Relaxed crystal structures

Th7P8 (Fm-3m), relaxed in r2SCAN:
{"group": "Fm-3m", "cell": {"a": 11.743}, "sites": [["Th", "4b", 0.5, 0.5, 0.5], ["Th", "24d", 0, 0.25, 0.25], ["P", "24e", 0.2532, 0, 0], ["P", "8c", 0.25, 0.25, 0.25]]}

Th6SiP7 (R3), relaxed in r2SCAN:
{"group": "R3", "cell": {"a": 12.234, "c": 7.592}, "sites": [["Th", "9b", 0.8313, 0.0437, 0.4167], ["Th", "9b", 0.1662, 0.4567, 0.573], ["Si", "3a", 0, 0, 0.1593], ["P", "3a", 0, 0, 0.6519], ["P", "9b", 0.8808, 0.2739, 0.6074], ["P", "9b", 0.3853, 0.2698, 0.1106]]}

Th2SiP (R-3m), relaxed in r2SCAN:
{"group": "R-3m", "cell": {"a": 4.227, "c": 20.631}, "sites": [["Si", "3a", 0, 0, 0], ["P", "3b", 0, 0, 0.5], ["Th", "6c", 0, 0, 0.2495]]}

Th2SiP (R-3m), relaxed in PBEsol:
{"group": "R-3m", "cell": {"a": 4.177, "c": 20.341}, "sites": [["Si", "3a", 0, 0, 0], ["P", "3b", 0, 0, 0.5], ["Th", "6c", 0, 0, 0.2489]]}

Th4AlP3 (Pm-3m), relaxed in r2SCAN:
{"group": "Pm-3m", "cell": {"a": 5.948}, "sites": [["Al", "1a", 0, 0, 0], ["P", "3c", 0, 0.5, 0.5], ["Th", "1b", 0.5, 0.5, 0.5], ["Th", "3d", 0.5, 0, 0]]}

Y3Th12P16 (Im-3m), relaxed in r2SCAN:
{"group": "Im-3m", "cell": {"a": 11.685}, "sites": [["Y", "6b", 0, 0.5, 0.5], ["Th", "24h", 0, 0.2484, 0.2484], ["P", "12e", 0.2584, 0, 0], ["P", "12d", 0.25, 0, 0.5], ["P", "8c", 0.25, 0.25, 0.25]]}

Y6Th9P16 (R-3m), relaxed in r2SCAN:
{"group": "R-3m", "cell": {"a": 8.215, "c": 40.183}, "sites": [["Th", "9e", 0.5, 0, 0], ["Th", "18h", 0.1652, 0.8348, 0.0837], ["Y", "6c", 0, 0, 0.2476], ["Y", "3b", 0, 0, 0.5], ["Y", "9d", 0.5, 0, 0.5], ["P", "6c", 0, 0, 0.3755], ["P", "18h", 0.8282, 0.1718, 0.0437], ["P", "6c", 0, 0, 0.1266], ["P", "18h", 0.5002, 0.4998, 0.1263]]}

Th5P6 (C2/m), relaxed in r2SCAN:
{"group": "C2/m", "cell": {"a": 7.221, "b": 12.463, "c": 7.186, "beta": 109.34}, "sites": [["Th", "4g", 0, 0.1678, 0], ["Th", "2c", 0, 0, 0.5], ["Th", "4h", 0, 0.6617, 0.5], ["P", "4i", 0.2415, 0, 0.2508], ["P", "8j", 0.2574, 0.3287, 0.2558]]}
